Relaxed surfaces of NaLiPt4Al8 (R-3m)

Miller indices refer to the conventional cell with roughly a = 4.2 Å, c = 94.5 Å. A slab's termination, or an adsorbate's site, needn't be the most stable one. Unless it was free, the lattice is the bulk crystal's, which may come from another functional.

A (0001) slab (16 Al, 2 Li, 2 Na and 8 Pt atoms), relaxed in r2SCAN:
28
Lattice="4.2358 0 0 -2.1179 3.6684 0 0 0 43.2813" pbc="T T F"
Na 0 0 7.427
Al 0 2.446 9.233
Pt 2.118 1.223 9.654
Al 0 0 10.61
Al 2.118 1.223 12.158
Pt 0 0 13.173
Al 0 2.446 13.803
Li 2.118 1.223 14.802
Al 0 0 15.829
Pt 0 2.446 16.491
Al 2.118 1.223 17.444
Al 0 2.446 19.091
Pt 2.118 1.223 19.94
Al 0 0 20.789
Al 2.118 1.223 22.492
Pt 0 0 23.341
Al 0 2.446 24.19
Al 0 0 25.837
Pt 0 2.446 26.791
Al 2.118 1.223 27.452
Li 0 0 28.48
Al 0 2.446 29.479
Pt 2.118 1.223 30.108
Al 0 0 31.123
Al 2.118 1.223 32.671
Pt 0 0 33.628
Al 0 2.446 34.048
Na 2.118 1.223 35.854

A (10-14) slab (48 Al, 6 Li, 6 Na and 24 Pt atoms), relaxed in r2SCAN with the first 46 atoms held:
84
Lattice="4.2358 0 0 0 31.6228 0 0 0 29.1071" pbc="T T F"
Na 2.118 13.114 11.748
Al 2.118 29.446 11.667
Al 0 20.765 11.788
Pt 0 3.941 11.947
Al 2.118 9.94 12.245
Pt 0 18.296 12.175
Al 0 1.366 12.35
Al 2.118 24.568 12.431
Pt 2.118 7.407 12.642
Pt 2.118 21.946 12.841
Al 2.118 4.785 13.052
Al 0 27.987 13.133
Al 2.118 19.413 13.238
Pt 0 11.057 13.308
Pt 0 25.412 13.536
Al 0 8.589 13.695
Na 2.118 16.24 13.734
Al 2.118 31.53 13.816
Al 0 22.766 13.95
Li 0 5.983 14.102
Pt 2.118 29.006 14.211
Al 2.118 11.677 14.449
Al 0 3.375 14.511
Al 2.118 26.545 14.596
Al 0 18.243 14.658
Pt 0 0.915 14.896
Li 2.118 23.938 15.005
Al 2.118 7.155 15.157
Al 0 30.013 15.291
Na 0 13.681 15.373
Al 2.118 21.332 15.413
Pt 2.118 4.508 15.571
Pt 2.118 18.863 15.799
Al 0 10.508 15.869
Al 2.118 1.934 15.974
Al 0 25.136 16.055
Pt 0 7.975 16.266
Pt 0 22.513 16.465
Al 0 5.352 16.677
Al 2.118 28.554 16.757
Pt 2.118 11.625 16.932
Al 0 19.98 16.862
Pt 2.118 25.98 17.16
Al 2.118 9.156 17.319
Al 0 0.475 17.44
Na 0 16.807 17.359
Al 0 17.527 7.284
Al 2.118 20.217 8.424
Pt 2.118 17.791 8.474
Al 0 23.811 8.909
Pt 0 21.303 9.303
Na 0 15.646 9.716
Al 0 18.81 9.695
Pt 2.118 24.803 9.949
Al 2.118 27.312 9.897
Al 2.118 22.278 10.224
Li 2.118 5.409 10.362
Al 0 30.884 10.58
Pt 0 28.394 10.684
Al 0 25.9 10.917
Al 2.118 17.553 10.977
Al 2.118 2.776 11.191
Pt 2.118 0.327 11.372
Li 0 23.333 11.458
Al 0 6.538 11.638
Al 2.118 23.383 17.469
Li 2.118 6.588 17.649
Pt 0 29.594 17.735
Al 0 27.145 17.916
Al 0 12.367 18.131
Al 2.118 4.021 18.19
Pt 2.118 1.527 18.423
Al 2.118 30.66 18.527
Li 0 24.511 18.745
Al 0 7.643 18.883
Al 0 2.609 19.21
Pt 0 5.118 19.158
Al 2.118 11.111 19.412
Na 2.118 14.275 19.392
Pt 2.118 8.618 19.804
Al 2.118 6.11 20.198
Pt 0 12.13 20.633
Al 0 9.704 20.683
Al 2.118 12.394 21.823

A (10-17) slab (48 Al, 6 Li, 6 Na and 24 Pt atoms), relaxed in r2SCAN with the first 33 atoms held:
84
Lattice="4.2358 0 0 -2.1179 32.3936 0 0 0 26.6541" pbc="T T F"
Al 0 2.442 11.236
Li 2.118 25.168 11.349
Al 2.118 5.917 11.552
Al 0 19.471 11.642
Al 0 9.769 11.764
Al 2.118 22.624 12.046
Al 2.118 12.923 12.168
Al 0 26.476 12.258
Li 0 7.225 12.461
Al 2.118 29.952 12.574
Pt 2.118 20.215 12.706
Al 2.118 1.156 12.856
Na 0 15.017 12.862
Pt 0 23.916 12.96
Al 0 4.68 13.159
Pt 2.118 27.439 13.263
Al 2.118 8.508 13.378
Pt 0 31.085 13.531
Al 0 21.444 13.637
Al 0 11.919 13.711
Pt 0 2.278 13.817
Al 2.118 24.855 13.97
Pt 2.118 5.924 14.085
Al 0 28.683 14.189
Pt 0 9.447 14.388
Na 0 18.346 14.486
Al 2.118 32.207 14.492
Pt 2.118 13.148 14.642
Al 2.118 3.411 14.774
Li 0 26.138 14.887
Al 0 6.887 15.09
Al 2.118 20.44 15.18
Al 2.118 10.738 15.302
Na 0 16.714 7.505
Al 2.118 18.873 7.972
Al 0 21.724 8.747
Li 2.118 6.242 8.812
Al 2.118 25.341 8.81
Pt 0 19.319 9.124
Na 2.117 13.773 9.257
Al 0 28.931 9.439
Pt 2.118 22.897 9.506
Al 0 0.16 9.709
Pt 0 26.441 9.761
Al 2.118 3.719 9.915
Al 0 7.502 9.95
Pt 2.118 30.091 10.091
Al 2.118 20.458 10.162
Al 2.118 10.866 10.336
Al 0 23.958 10.32
Pt 2.118 1.308 10.377
Pt 0 4.976 10.52
Al 2.118 27.644 10.607
Na 2.118 17.343 10.715
Pt 2.118 8.456 10.878
Al 0 31.245 10.957
Pt 0 12.133 11.108
Al 0 23.656 15.588
Al 0 14.045 15.758
Al 2.118 27.358 15.806
Li 2.118 8.212 15.919
Al 0 30.821 16.102
Pt 0 21.28 16.157
Al 0 2.091 16.395
Pt 2.118 24.877 16.485
Al 2.118 5.715 16.744
Pt 0 28.332 16.832
Na 2.118 16.205 16.908
Al 0 9.397 17.027
Al 2.118 22.45 16.995
Pt 2.118 32.004 16.95
Pt 2.118 3.249 17.246
Al 2.118 12.92 17.16
Al 0 25.828 17.42
Al 2.118 29.588 17.419
Al 2.118 0.769 17.588
Pt 0 6.915 17.58
Pt 2.118 10.472 17.828
Al 0 4.422 17.898
Pt 0 14.054 18.269
Al 2.118 8.02 18.502
Al 0 11.649 18.575
Li 2.118 27.084 18.563
Al 2.118 14.44 19.424

A (1 0 -1 10) slab (48 Al, 6 Li, 6 Na and 24 Pt atoms), relaxed in r2SCAN:
84
Lattice="4.2358 0 0 0 33.55 0 0 0 24.6503" pbc="T T F"
Li 0 18.103 7.47
Na 0 10.663 7.657
Al 2.118 0.519 7.802
Al 0 4.161 7.874
Al 0 30.361 8.283
Al 2.118 12.722 8.433
Pt 0 1.749 8.539
Pt 2.118 5.413 8.47
Al 2.118 19.476 8.511
Al 2.118 26.7 8.558
Al 0 23.012 8.706
Pt 2.118 31.661 8.723
Al 0 15.675 8.802
Pt 0 27.967 9.007
Al 2.118 3.053 9.234
Al 0 6.515 9.211
Pt 2.118 24.274 9.213
Pt 2.118 17.024 9.306
Pt 0 20.569 9.308
Al 0 32.885 9.318
Pt 0 13.331 9.477
Al 2.118 29.246 9.653
Na 2.118 8.574 9.807
Al 0 25.545 9.886
Al 2.118 21.892 10.052
Al 0 18.121 10.2
Al 2.118 14.666 10.341
Li 2.118 0.643 10.351
Al 0 2.084 11.002
Al 2.118 5.52 10.973
Li 2.118 19.467 11.094
Na 2.118 11.653 11.307
Al 2.118 31.719 11.255
Al 0 28.092 11.501
Pt 0 6.834 11.72
Al 2.118 24.38 11.717
Al 0 20.913 11.772
Pt 2.118 3.12 11.918
Al 0 13.757 11.924
Pt 0 33.098 11.931
Al 2.118 16.994 11.951
Pt 2.118 29.383 12.215
Pt 0 25.684 12.435
Al 0 4.523 12.7
Al 2.118 7.76 12.726
Pt 0 18.397 12.733
Pt 2.118 21.969 12.719
Al 2.118 0.604 12.879
Pt 2.118 14.683 12.93
Al 0 30.687 12.933
Al 2.118 26.975 13.149
Na 0 9.864 13.343
Al 0 23.348 13.395
Li 0 2.05 13.556
Al 2.118 19.433 13.649
Al 0 15.997 13.678
Al 0 6.851 14.309
Li 0 20.874 14.299
Al 2.118 3.396 14.45
Al 0 33.175 14.598
Na 0 12.943 14.843
Al 2.118 29.522 14.764
Al 0 25.821 14.997
Pt 2.118 8.186 15.174
Pt 2.118 0.948 15.342
Pt 0 4.493 15.345
Al 2.118 22.182 15.332
Al 2.118 15.002 15.439
Al 0 18.464 15.416
Pt 0 30.793 15.437
Pt 2.118 27.1 15.643
Al 2.118 5.842 15.848
Pt 0 23.406 15.928
Al 2.118 32.055 15.944
Al 0 2.041 16.14
Pt 2.118 19.768 16.111
Al 0 28.367 16.092
Al 0 8.795 16.218
Pt 0 16.104 16.181
Al 2.118 24.706 16.367
Al 2.118 17.356 16.776
Al 0 20.998 16.849
Na 2.118 10.854 16.994
Li 2.118 3.414 17.18

A (10-17) slab (48 Al, 6 Li, 6 Na and 24 Pt atoms), relaxed in r2SCAN with the first 30 atoms held:
84
Lattice="4.2358 0 0 -2.1179 32.3936 0 0 0 25.1524" pbc="T T F"
Al 2.118 6.861 10.666
Al 0 19.717 10.948
Al 0 10.015 11.07
Al 2.118 23.568 11.161
Li 2.118 4.317 11.363
Al 0 27.044 11.476
Pt 0 17.307 11.608
Na 2.118 12.109 11.764
Al 2.118 30.641 11.758
Pt 2.118 21.008 11.862
Al 2.118 1.772 12.061
Pt 0 24.531 12.165
Al 0 5.6 12.28
Pt 2.118 28.177 12.434
Al 2.118 18.536 12.539
Al 2.118 9.011 12.613
Pt 0 31.764 12.719
Al 0 21.947 12.873
Pt 0 3.016 12.988
Al 2.118 25.775 13.092
Pt 2.118 6.539 13.291
Na 2.118 15.438 13.388
Al 0 29.299 13.394
Pt 0 10.24 13.544
Al 0 0.503 13.676
Li 2.118 23.23 13.789
Al 2.118 3.979 13.992
Al 0 17.532 14.082
Al 0 7.83 14.204
Al 2.118 20.686 14.486
Li 0 3.314 7.628
Al 2.118 18.869 7.668
Al 0 22.438 7.728
Al 2.118 7.026 7.884
Na 0 10.89 8.151
Pt 2.118 16.493 8.21
Al 2.118 26.019 8.346
Pt 0 19.985 8.386
Pt 2.118 23.528 8.672
Al 0 29.678 8.668
Al 2.118 4.54 8.82
Al 0 0.859 8.86
Al 0 17.539 9.01
Pt 0 27.195 8.996
Al 0 8.074 9.206
Al 2.118 21.053 9.277
Pt 2.118 30.829 9.297
Pt 2.118 2.108 9.418
Na 0 14.448 9.353
Al 0 24.733 9.511
Pt 0 5.627 9.711
Al 2.118 28.348 9.856
Pt 2.118 9.23 9.961
Al 0 32.014 10.153
Li 0 22.243 10.326
Al 0 3.128 10.418
Al 2.118 16.469 10.6
Al 2.118 11.078 14.552
Al 0 24.419 14.734
Li 0 5.304 14.826
Al 2.118 27.927 14.999
Pt 2.118 18.317 15.192
Al 0 31.592 15.296
Pt 0 21.92 15.442
Al 0 2.814 15.642
Pt 2.118 25.439 15.734
Na 0 13.099 15.799
Al 2.118 6.494 15.875
Al 0 19.473 15.947
Pt 0 29.111 15.856
Al 0 10.008 16.142
Pt 0 0.352 16.156
Al 2.118 23.007 16.332
Al 0 26.688 16.292
Pt 2.118 4.019 16.481
Al 2.118 30.262 16.485
Al 2.118 1.528 16.807
Pt 0 7.562 16.766
Pt 2.118 11.054 16.942
Na 0 16.657 17.002
Al 2.118 20.521 17.269
Al 0 5.109 17.424
Al 2.118 8.678 17.484
Li 0 24.233 17.525

A (11-23) slab (80 Al, 10 Li, 10 Na and 40 Pt atoms), relaxed in r2SCAN with the first 52 atoms held:
140
Lattice="7.3367 0 0 -1.2228 31.314 0 0 0 25.1973" pbc="T T F"
Al 0 2.239 10.657
Al 4.891 3.886 10.768
Pt 0 4.839 10.833
Al 2.446 5.501 10.878
Li 4.891 6.52 10.947
Al 0 7.512 11.014
Pt 2.446 8.149 11.057
Al 4.891 9.151 11.125
Al 2.446 10.707 11.231
Pt 4.891 11.644 11.294
Al 0 12.079 11.324
Na 2.446 13.912 11.448
Na 0 16.686 11.636
Al 2.446 18.519 11.76
Pt 4.891 18.954 11.79
Al 0 19.891 11.853
Al 4.891 21.447 11.959
Pt 0 22.449 12.027
Al 2.446 23.086 12.07
Li 4.891 24.078 12.137
Al 0 25.097 12.206
Pt 2.446 25.758 12.251
Al 4.891 26.711 12.316
Al 2.446 28.358 12.427
Pt 4.891 29.196 12.484
Al 0 30.023 12.54
Al 6.114 0.432 12.657
Pt 1.223 1.258 12.713
Al 3.668 2.096 12.77
Al 1.223 3.743 12.882
Pt 3.668 4.696 12.946
Al 6.114 5.357 12.991
Li 1.223 6.376 13.06
Al 3.668 7.369 13.127
Pt 6.114 8.006 13.17
Al 1.223 9.008 13.238
Al 6.114 10.564 13.344
Pt 1.223 11.501 13.407
Al 3.668 11.936 13.437
Na 6.114 13.768 13.561
Na 3.668 16.543 13.749
Al 6.114 18.375 13.873
Pt 1.223 18.811 13.903
Al 3.668 19.748 13.966
Al 1.223 21.304 14.072
Pt 3.668 22.306 14.14
Al 6.114 22.942 14.183
Li 1.223 23.935 14.25
Al 3.668 24.954 14.319
Pt 6.114 25.615 14.364
Al 1.223 26.568 14.429
Al 6.114 28.215 14.54
Na -0.315 17.49 6.805
Li 4.91 24.52 6.823
Al 2.407 19.522 7.401
Pt 4.84 19.444 7.681
Al -0.141 20.367 7.685
Al 4.853 21.887 7.787
Al 2.426 23.474 7.824
Pt -0.068 22.849 7.882
Al 0.074 25.413 7.945
Pt 2.544 26.008 8.096
Al 4.931 26.965 8.161
Li 1.213 6.671 8.377
Al 2.596 28.495 8.418
Pt 4.915 29.439 8.428
Al -0.086 30.338 8.534
Al 6.222 0.617 8.632
Pt 1.235 1.52 8.634
Al 1.234 3.997 8.736
Al 3.553 2.485 8.757
Pt 3.597 5.006 8.805
Al 6.023 5.675 8.753
Al 3.741 7.581 8.876
Pt 6.159 8.258 9.034
Na 6.358 13.896 9.024
Al 1.189 9.279 9.098
Al 6.162 10.768 9.12
Al 3.658 11.949 9.078
Na 3.409 16.953 9.118
Pt 1.228 11.696 9.272
Al 6.101 18.602 9.608
Pt 1.207 19.177 9.664
Al 3.67 20.056 9.808
Al 1.198 21.66 9.809
Al 6.061 23.313 9.945
Pt 3.627 22.586 9.966
Li 1.224 24.241 10.051
Al 3.727 25.187 10.066
Pt 6.164 25.903 10.168
Al 1.251 26.826 10.191
Al 6.144 28.462 10.373
Pt 1.244 29.327 10.368
Al 3.669 30.165 10.488
Al 2.467 0.554 10.606
Pt 4.894 1.4 10.585
Pt 1.22 29.054 14.613
Al 3.647 29.9 14.591
Al 2.445 0.29 14.709
Pt 4.87 1.127 14.83
Al -0.03 1.992 14.824
Al 4.863 3.628 15.006
Pt -0.05 4.552 15.029
Al 2.387 5.268 15.131
Li 4.889 6.214 15.146
Pt 2.487 7.868 15.231
Al 0.053 7.142 15.253
Al 4.916 8.794 15.388
Al 2.444 10.398 15.389
Pt 4.907 11.278 15.533
Al 0.013 11.853 15.589
Pt 4.886 18.758 15.925
Na 2.705 13.501 16.079
Al 2.456 18.505 16.119
Al -0.048 19.687 16.077
Al 4.925 21.175 16.1
Na -0.244 16.559 16.173
Pt -0.046 22.196 16.163
Al 2.373 22.873 16.321
Al 0.09 24.779 16.444
Pt 2.517 25.449 16.392
Al 2.561 27.969 16.44
Al 4.88 26.457 16.461
Pt 4.879 28.934 16.563
Al -0.108 29.837 16.565
Al 6.2 0.117 16.663
Pt 1.199 1.015 16.769
Al 3.518 1.96 16.78
Li 4.901 23.784 16.82
Al 1.183 3.49 17.036
Pt 3.57 4.446 17.102
Al 6.04 5.042 17.252
Pt 6.182 7.606 17.315
Al 3.688 6.981 17.374
Al 1.261 8.568 17.41
Al 6.255 10.087 17.512
Pt 1.274 11.011 17.516
Al 3.706 10.933 17.796
Li 1.204 5.934 18.375
Na 6.428 12.965 18.392

A (11-26) slab (80 Al, 10 Li, 10 Na and 40 Pt atoms), relaxed in r2SCAN with the first 60 atoms held:
140
Lattice="7.3367 0 0 2.4456 31.5281 0 0 0 27.0387" pbc="T T F"
Na 2.446 13.533 11.234
Al 3.668 29.819 11.305
Al 6.114 0.002 11.537
Pt 1.223 0.823 11.648
Na 7.337 16.288 11.607
Al 3.668 1.655 11.761
Al 2.446 18.108 11.854
Pt 4.891 18.541 11.913
Al 1.223 3.291 11.983
Al 7.337 19.471 12.039
Pt 3.668 4.237 12.111
Al 6.114 4.894 12.2
Al 4.891 21.017 12.249
Li 1.223 5.906 12.337
Pt 7.337 22.012 12.383
Al 3.668 6.892 12.471
Al 2.446 22.644 12.469
Pt 6.114 7.524 12.557
Li 4.891 23.63 12.603
Al 1.223 8.52 12.691
Al 7.337 24.642 12.74
Pt 2.446 25.299 12.829
Al 6.114 10.065 12.901
Pt 1.223 10.996 13.027
Al 4.891 26.246 12.957
Al 3.668 11.428 13.086
Al 2.446 27.881 13.179
Na 6.114 13.248 13.333
Pt 4.891 28.713 13.292
Al 7.337 29.535 13.403
Al 4.891 31.245 13.635
Pt 4.891 0.538 13.747
Na 3.668 16.004 13.706
Al 7.337 1.37 13.859
Al 6.114 17.824 13.953
Pt 8.559 18.256 14.012
Al 4.891 3.006 14.081
Al 3.668 19.187 14.138
Pt 7.337 3.953 14.21
Al 2.446 4.61 14.299
Al 8.559 20.732 14.347
Li 4.891 5.622 14.436
Pt 3.668 21.727 14.482
Al 7.337 6.608 14.57
Al 6.114 22.36 14.568
Pt 2.446 7.24 14.655
Li 8.559 23.346 14.702
Al 4.891 8.235 14.79
Al 3.668 24.358 14.839
Pt 6.114 25.014 14.928
Al 2.446 9.78 15
Pt 4.891 10.711 15.126
Al 8.559 25.961 15.056
Al 7.337 11.143 15.184
Al 6.114 27.597 15.278
Na 2.446 12.963 15.431
Pt 8.559 28.429 15.391
Al 3.668 29.25 15.502
Al 8.559 30.961 15.734
Na 7.337 15.719 15.805
Na 7.084 17.368 6.966
Li 4.915 24.437 7.315
Al 2.435 19.347 7.572
Pt 4.868 19.323 7.846
Al 7.229 20.245 7.878
Al 4.87 21.752 8.119
Pt 7.28 22.704 8.276
Al 2.44 23.322 8.259
Al 7.408 25.257 8.511
Pt 2.543 25.833 8.701
Al 4.931 26.78 8.827
Na 3.528 16.78 9.211
Al 2.588 28.293 9.166
Pt 4.917 29.234 9.233
Al 7.247 30.126 9.407
Al 2.54 0.188 9.618
Pt 4.884 1.092 9.668
Al 6.121 18.424 9.734
Li 4.883 6.238 9.805
Pt 8.563 18.895 9.799
Al 7.222 2.031 9.873
Al 4.901 3.548 9.957
Al 3.672 19.796 10.005
Pt 7.269 4.541 10.1
Al 2.357 5.222 10.095
Al 8.536 21.371 10.116
Al 7.413 7.108 10.343
Pt 3.632 22.296 10.341
Al 6.065 23.023 10.367
Pt 2.491 7.783 10.548
Li 8.566 23.938 10.529
Al 3.732 24.884 10.61
Al 4.851 8.796 10.681
Al 2.487 10.291 10.793
Al 7.316 11.446 10.831
Pt 6.167 25.594 10.764
Al 8.59 26.513 10.848
Pt 4.888 11.195 11.014
Al 6.137 28.135 11.127
Pt 8.578 28.998 11.18
Pt 1.204 0.253 15.858
Al 3.645 1.116 15.912
Pt 4.894 18.057 16.024
Al 1.192 2.738 16.191
Al 2.466 17.805 16.208
Al 7.295 18.961 16.246
Pt 3.615 3.657 16.275
Al 6.05 4.368 16.429
Al 4.931 20.456 16.357
Li 1.216 5.314 16.51
Pt 7.291 21.469 16.491
Al 3.717 6.228 16.672
Pt 6.15 6.955 16.697
Al 2.369 22.144 16.695
Al 1.246 7.881 16.923
Al 7.426 24.03 16.944
Pt 2.513 24.71 16.939
Al 6.11 9.456 17.034
Al 4.882 25.703 17.081
Pt 1.22 10.356 17.24
Li 4.899 23.013 17.234
Al 2.56 27.221 17.166
Al 3.661 10.828 17.304
Pt 4.898 28.16 17.37
Al 7.243 29.064 17.421
Al 4.98 30.654 17.631
Pt 4.865 0.018 17.806
Na 6.254 12.472 17.828
Al 7.194 0.959 17.872
Al 4.851 2.471 18.212
Pt 7.239 3.419 18.338
Al 2.374 3.995 18.527
Al 7.342 5.93 18.78
Pt 2.502 6.548 18.762
Al 4.912 7.5 18.92
Al 2.553 9.007 19.16
Pt 4.914 9.928 19.193
Al 7.347 9.905 19.466
Li 4.867 4.815 19.724
Na 2.698 11.884 20.072
